Relaxed point defects in ZrW2O8 (P213)

Each is one defect in a periodic cell, named by the atoms that it adds and removes. Nearby atoms may have rearranged, and its site needn't be the most stable one. Unless it was free, the lattice is the bulk crystal's, which may come from another functional.

Nb in place of one Zr atom (NbO64W16Zr7, charge +1), loosely relaxed in HSE06:
88
Lattice="9.2095 9.2095 0 9.2095 0 -9.2095 0 9.2095 -9.2095" pbc="T T T"
O 16.636 16.737 -18.081
O 14.129 15.537 -16.721
O 12.098 13.384 -16.594
Nb 11.488 11.489 -16.141
Zr 16.09 16.118 -16.134
O 10.975 9.686 -15.655
O 15.499 18.082 -15.602
O 8.805 7.408 -15.532
O 13.387 11.037 -15.531
W 10.088 8.353 -14.689
O 11.036 12.1 -14.245
O 15.623 15.558 -14.226
O 13.683 13.685 -13.949
O 9.132 9.387 -13.729
O 6.39 10.883 -13.485
O 15.539 10.908 -13.5
O 10.997 7.468 -13.406
W 14.669 14.671 -12.961
W 10.609 12.419 -12.51
O 8.897 12.029 -12.196
O 18.081 12.028 -12.13
O 10.909 14.127 -12.089
O 13.402 15.622 -12.074
O 10.883 4.933 -12.027
O 15.555 13.404 -12.009
O 6.823 6.827 -11.592
Zr 11.501 6.886 -11.477
O 11.594 11.42 -11.499
Zr 6.942 11.502 -11.532
Zr 16.117 11.497 -11.54
Zr 11.496 16.089 -11.511
O 2.89 8.804 -11.014
O 12.065 8.788 -10.984
O 7.536 9.541 -11.015
O 16.738 9.549 -10.991
O 9.539 7.403 -10.884
O 5.012 10.999 -10.95
O 14.222 11.011 -10.937
O 9.547 16.636 -10.893
W 7.826 7.828 -10.592
W 3.73 10.087 -10.067
W 12.96 10.061 -10.042
O 7.405 2.892 -9.616
O 7.435 12.064 -9.63
O 12.028 6.225 -9.521
O 12.026 15.501 -9.546
O 9.39 4.689 -9.286
O 9.375 13.941 -9.333
O 4.691 9.131 -9.033
O 13.94 9.087 -9.042
O 7.405 7.537 -8.878
O 12 10.982 -8.809
O 2.761 10.97 -8.734
W 8.377 12.96 -8.357
W 8.353 3.729 -8.332
W 12.42 5.91 -7.81
W 3.214 6.012 -7.827
O 4.934 6.391 -7.537
O 9.684 2.759 -7.447
O 7.471 5.014 -7.421
O 9.613 12.002 -7.438
O 12.095 13.521 -7.393
O 7.482 14.223 -7.408
O 7.072 2.363 -6.974
O 6.924 11.592 -6.996
Zr 6.887 6.942 -6.918
Zr 11.537 11.536 -6.883
O 11.425 6.922 -6.823
O 2.236 7.068 -6.844
O 8.79 7.435 -6.355
O 6.223 8.896 -6.391
O 10.983 9.611 -6.418
O 13.523 11.029 -6.328
W 6.013 1.382 -5.996
W 5.91 10.609 -5.999
W 10.062 8.377 -5.459
O 6.411 6.349 -5.019
O 11.027 12.094 -4.898
O 4.477 4.475 -4.734
O 9.086 9.377 -4.479
O 11.01 7.481 -4.196
W 5.461 5.461 -3.749
W 1.382 3.213 -3.197
O 4.189 6.41 -2.861
O 6.35 4.191 -2.798
O 6.828 6.833 -2.379
O 2.363 2.233 -2.141
W 7.832 7.833 -1.378

Nb in place of one Zr atom (NbO64W16Zr7, atomic moments summing to 0.9 μB), loosely relaxed in HSE06:
88
Lattice="9.2095 9.2095 0 9.2095 0 -9.2095 0 9.2095 -9.2095" pbc="T T T"
O 16.629 16.734 -18.088
O 14.142 15.56 -16.726
O 12.102 13.44 -16.642
Nb 11.51 11.511 -16.119
Zr 16.098 16.124 -16.131
O 10.96 9.65 -15.618
O 15.487 18.084 -15.604
O 8.794 7.419 -15.547
O 13.437 10.988 -15.522
W 10.068 8.376 -14.671
O 10.99 12.109 -14.193
O 15.622 15.561 -14.221
O 13.681 13.684 -13.946
O 9.088 9.375 -13.693
O 6.374 10.889 -13.484
O 15.56 10.898 -13.486
O 11.004 7.477 -13.401
W 14.668 14.669 -12.961
W 10.593 12.427 -12.479
O 8.873 12.039 -12.166
O 18.086 12.027 -12.14
O 10.901 14.143 -12.068
O 13.408 15.622 -12.067
O 10.891 4.935 -12.044
O 15.561 13.408 -12.009
O 6.829 6.83 -11.589
Zr 11.502 6.892 -11.492
O 11.585 11.42 -11.474
Zr 6.929 11.5 -11.53
Zr 16.127 11.5 -11.531
Zr 11.5 16.098 -11.503
O 2.874 8.797 -11.002
O 12.069 8.798 -10.999
O 7.541 9.544 -11.005
O 16.737 9.543 -11
O 9.545 7.413 -10.881
O 5.02 11.004 -10.941
O 14.221 11.024 -10.942
O 9.542 16.628 -10.895
W 7.832 7.831 -10.589
W 12.951 10.076 -10.057
W 3.748 10.07 -10.044
O 7.419 2.874 -9.624
O 7.422 12.066 -9.624
O 12.041 6.257 -9.55
O 12.023 15.49 -9.543
O 9.38 4.722 -9.326
O 9.366 13.93 -9.315
O 13.931 9.103 -9.052
O 4.724 9.09 -9.042
O 7.416 7.54 -8.875
O 2.802 10.965 -8.768
O 11.989 10.986 -8.816
W 8.375 3.747 -8.349
W 8.361 12.949 -8.344
W 12.425 5.942 -7.829
W 3.213 5.999 -7.824
O 9.647 2.794 -7.455
O 4.934 6.376 -7.531
O 7.474 5.017 -7.417
O 9.604 11.988 -7.434
O 12.093 13.505 -7.396
O 7.474 14.217 -7.397
O 7.031 2.374 -6.98
O 6.948 11.578 -7
Zr 6.891 6.929 -6.92
Zr 11.529 11.529 -6.89
O 2.229 7.033 -6.833
O 11.419 6.951 -6.839
O 8.796 7.421 -6.351
O 6.251 8.868 -6.378
O 10.984 9.605 -6.429
O 13.503 11.023 -6.327
W 5.997 1.384 -5.996
W 5.939 10.589 -5.992
W 10.074 8.362 -5.468
O 6.421 6.337 -5.016
O 11.023 12.094 -4.915
O 4.475 4.469 -4.738
O 9.102 9.367 -4.487
O 11.021 7.475 -4.201
W 5.46 5.457 -3.753
W 1.387 3.214 -3.211
O 4.196 6.42 -2.875
O 6.341 4.196 -2.79
O 6.826 6.828 -2.385
O 2.376 2.229 -2.177
W 7.829 7.829 -1.383

Nb in place of one Zr atom (NbO64W16Zr7, charge -1, atomic moments summing to 1.8 μB), relaxed in HSE06:
88
Lattice="9.2095 9.2095 0 9.2095 0 -9.2095 0 9.2095 -9.2095" pbc="T T T"
O 16.619 16.722 -18.099
O 12.127 13.507 -16.652
O 14.152 15.604 -16.723
Nb 11.537 11.544 -16.094
Zr 16.103 16.128 -16.129
O 8.789 7.421 -15.584
O 10.937 9.611 -15.59
O 15.482 18.086 -15.601
O 13.488 10.964 -15.476
W 10.048 8.373 -14.659
O 15.633 15.562 -14.211
O 10.976 12.143 -14.15
O 13.688 13.686 -13.931
O 9.048 9.335 -13.655
O 6.362 10.894 -13.48
O 15.6 10.897 -13.471
O 11.031 7.478 -13.401
W 14.678 14.674 -12.951
W 10.587 12.44 -12.444
O 10.896 4.941 -12.059
O 8.86 12.041 -12.14
O 18.092 12.028 -12.146
O 13.421 15.632 -12.058
O 15.572 13.418 -11.996
O 10.891 14.161 -12.039
O 6.838 6.835 -11.585
Zr 11.505 6.899 -11.513
Zr 6.921 11.498 -11.527
Zr 16.135 11.5 -11.522
Zr 11.507 16.111 -11.5
O 11.588 11.423 -11.449
O 2.843 8.798 -11.002
O 12.083 8.807 -11.023
O 7.542 9.55 -10.985
O 16.732 9.53 -11.007
O 14.217 11.039 -10.951
O 9.556 7.437 -10.884
O 5.023 11.014 -10.939
O 9.538 16.62 -10.899
W 7.842 7.836 -10.585
W 12.948 10.086 -10.074
W 3.762 10.051 -10.039
O 7.418 2.837 -9.632
O 12.047 6.286 -9.571
O 7.395 12.071 -9.616
O 12.026 15.482 -9.546
O 9.329 4.767 -9.388
O 9.338 13.924 -9.302
O 4.746 9.043 -9.069
O 13.932 9.114 -9.069
O 7.438 7.54 -8.871
O 2.82 10.932 -8.789
O 11.978 10.972 -8.82
W 8.371 3.769 -8.377
W 8.335 12.938 -8.329
W 3.218 5.976 -7.83
W 12.43 5.993 -7.841
O 9.609 2.835 -7.495
O 4.935 6.365 -7.528
O 7.472 5.025 -7.4
O 9.597 11.98 -7.442
O 12.113 13.472 -7.422
O 7.459 14.211 -7.38
O 6.973 2.386 -6.987
O 6.976 11.579 -7.003
Zr 6.894 6.916 -6.922
Zr 11.516 11.518 -6.9
O 2.219 6.976 -6.829
O 11.414 6.997 -6.841
O 6.28 8.85 -6.379
O 10.963 9.605 -6.439
O 8.802 7.396 -6.338
O 13.47 10.995 -6.306
W 5.974 1.382 -5.99
W 5.979 10.577 -5.98
W 10.086 8.341 -5.475
O 6.42 6.33 -5.013
O 11.009 12.106 -4.937
O 4.47 4.459 -4.738
O 9.115 9.339 -4.482
O 11.045 7.467 -4.206
W 5.458 5.451 -3.756
W 1.389 3.22 -3.227
O 4.206 6.419 -2.875
O 6.342 4.198 -2.787
O 6.826 6.818 -2.395
O 2.388 2.232 -2.21
W 7.825 7.819 -1.39

Nb in place of one Zr atom (NbO64W16Zr7, charge -2, atomic moments summing to 2.6 μB), relaxed in HSE06:
88
Lattice="9.2095 9.2095 0 9.2095 0 -9.2095 0 9.2095 -9.2095" pbc="T T T"
O 16.61 16.719 -18.105
O 12.149 13.517 -16.655
O 14.156 15.618 -16.711
Nb 11.551 11.554 -16.076
Zr 16.101 16.131 -16.128
O 8.776 7.424 -15.595
O 10.897 9.616 -15.573
O 15.474 18.089 -15.599
O 13.494 10.964 -15.467
W 10.033 8.374 -14.647
O 15.639 15.565 -14.205
O 10.967 12.155 -14.115
O 13.69 13.691 -13.919
O 9.014 9.311 -13.631
O 6.354 10.903 -13.485
O 15.609 10.907 -13.462
O 11.041 7.482 -13.396
W 14.683 14.68 -12.945
W 10.58 12.439 -12.421
O 18.102 12.028 -12.15
O 10.905 4.941 -12.072
O 8.846 12.037 -12.129
O 15.582 13.43 -11.989
O 10.902 14.169 -12.019
O 13.433 15.644 -12.05
O 6.847 6.841 -11.588
Zr 11.509 6.899 -11.514
Zr 6.913 11.499 -11.524
Zr 16.141 11.503 -11.528
Zr 11.507 16.108 -11.503
O 11.596 11.413 -11.429
O 2.814 8.789 -11.004
O 12.091 8.809 -11.031
O 16.734 9.527 -11.011
O 7.548 9.554 -10.974
O 14.219 11.051 -10.954
O 9.564 7.447 -10.881
O 5.038 11.019 -10.933
O 9.529 16.61 -10.903
W 7.849 7.841 -10.583
W 12.94 10.103 -10.09
W 3.766 10.035 -10.043
O 7.428 2.829 -9.641
O 12.056 6.275 -9.591
O 7.391 12.079 -9.614
O 12.024 15.48 -9.542
O 9.337 4.779 -9.397
O 9.331 13.92 -9.277
O 4.756 9.007 -9.09
O 13.926 9.133 -9.081
O 7.449 7.542 -8.871
O 2.846 10.92 -8.81
O 11.971 10.976 -8.823
W 8.38 3.775 -8.384
W 8.321 12.929 -8.314
W 3.21 5.975 -7.827
W 12.433 5.998 -7.848
O 9.612 2.846 -7.499
O 4.927 6.354 -7.521
O 7.47 5.031 -7.4
O 9.591 11.967 -7.436
O 12.103 13.469 -7.423
O 7.45 14.21 -7.37
O 6.966 2.386 -6.994
O 6.976 11.584 -7.016
Zr 6.893 6.916 -6.925
O 11.393 7 -6.856
Zr 11.511 11.515 -6.908
O 2.21 6.972 -6.824
O 6.272 8.833 -6.368
O 10.969 9.602 -6.448
O 8.801 7.392 -6.335
O 13.464 10.997 -6.31
W 5.969 1.386 -5.993
W 5.984 10.575 -5.981
W 10.099 8.327 -5.487
O 6.425 6.317 -5.011
O 11.003 12.11 -4.953
O 4.464 4.452 -4.736
O 9.135 9.327 -4.485
O 11.059 7.455 -4.219
W 5.456 5.447 -3.759
W 1.396 3.221 -3.238
O 4.212 6.427 -2.885
O 6.338 4.205 -2.781
O 6.819 6.82 -2.402
O 2.404 2.226 -2.241
W 7.821 7.816 -1.393

Nb in place of one Zr atom (NbO64W16Zr7, charge -3, atomic moments summing to 3.5 μB), relaxed in HSE06:
88
Lattice="9.2095 9.2095 0 9.2095 0 -9.2095 0 9.2095 -9.2095" pbc="T T T"
O 16.609 16.709 -18.114
O 12.14 13.507 -16.661
O 14.132 15.616 -16.713
Nb 11.547 11.55 -16.079
Zr 16.093 16.136 -16.146
O 8.783 7.419 -15.594
O 10.886 9.619 -15.569
O 15.47 18.078 -15.579
O 13.484 10.957 -15.469
W 10.028 8.369 -14.645
O 15.629 15.543 -14.214
O 10.964 12.158 -14.126
O 13.668 13.676 -13.906
O 9.012 9.297 -13.617
O 6.36 10.912 -13.477
O 15.605 10.904 -13.467
O 11.041 7.472 -13.404
W 14.68 14.67 -12.948
W 10.59 12.443 -12.427
O 10.906 4.949 -12.07
O 8.859 12.043 -12.132
O 18.111 12.027 -12.14
O 13.438 15.657 -12.053
O 15.587 13.422 -11.99
O 10.909 14.173 -12.028
O 6.855 6.834 -11.594
Zr 11.518 6.906 -11.516
Zr 6.92 11.499 -11.534
Zr 16.144 11.493 -11.531
Zr 11.51 16.113 -11.51
O 11.606 11.413 -11.439
O 2.823 8.8 -11.021
O 12.088 8.81 -11.039
O 7.551 9.547 -10.966
O 16.727 9.536 -11.001
O 9.57 7.446 -10.876
O 5.041 11.02 -10.922
O 14.222 11.054 -10.944
O 9.552 16.622 -10.902
W 7.853 7.834 -10.586
W 12.94 10.102 -10.088
W 3.767 10.035 -10.045
O 7.425 2.844 -9.64
O 12.053 6.267 -9.599
O 7.407 12.086 -9.631
O 12.038 15.483 -9.549
O 9.339 4.777 -9.369
O 9.365 13.94 -9.259
O 4.749 8.998 -9.089
O 13.913 9.126 -9.068
O 7.446 7.532 -8.873
O 2.84 10.914 -8.811
O 11.973 10.984 -8.831
W 8.37 3.768 -8.369
W 8.332 12.939 -8.32
W 12.417 5.992 -7.853
W 3.209 5.982 -7.83
O 9.607 2.833 -7.494
O 4.926 6.354 -7.518
O 7.464 5.029 -7.39
O 9.593 11.96 -7.433
O 12.102 13.482 -7.421
O 7.439 14.206 -7.375
O 6.974 2.386 -6.998
O 6.965 11.576 -7.027
Zr 6.891 6.918 -6.926
O 11.366 6.99 -6.867
Zr 11.51 11.516 -6.908
O 2.209 6.988 -6.832
O 10.968 9.594 -6.452
O 6.265 8.828 -6.368
O 8.788 7.4 -6.329
O 13.454 11.002 -6.301
W 5.967 1.386 -5.993
W 5.977 10.573 -5.985
W 10.098 8.329 -5.486
O 6.426 6.31 -5.022
O 11 12.113 -4.943
O 4.454 4.463 -4.708
O 9.149 9.332 -4.471
O 11.069 7.45 -4.232
W 5.466 5.459 -3.747
W 1.402 3.226 -3.231
O 4.215 6.445 -2.878
O 6.345 4.214 -2.778
O 6.818 6.824 -2.423
O 2.414 2.232 -2.232
W 7.829 7.814 -1.404
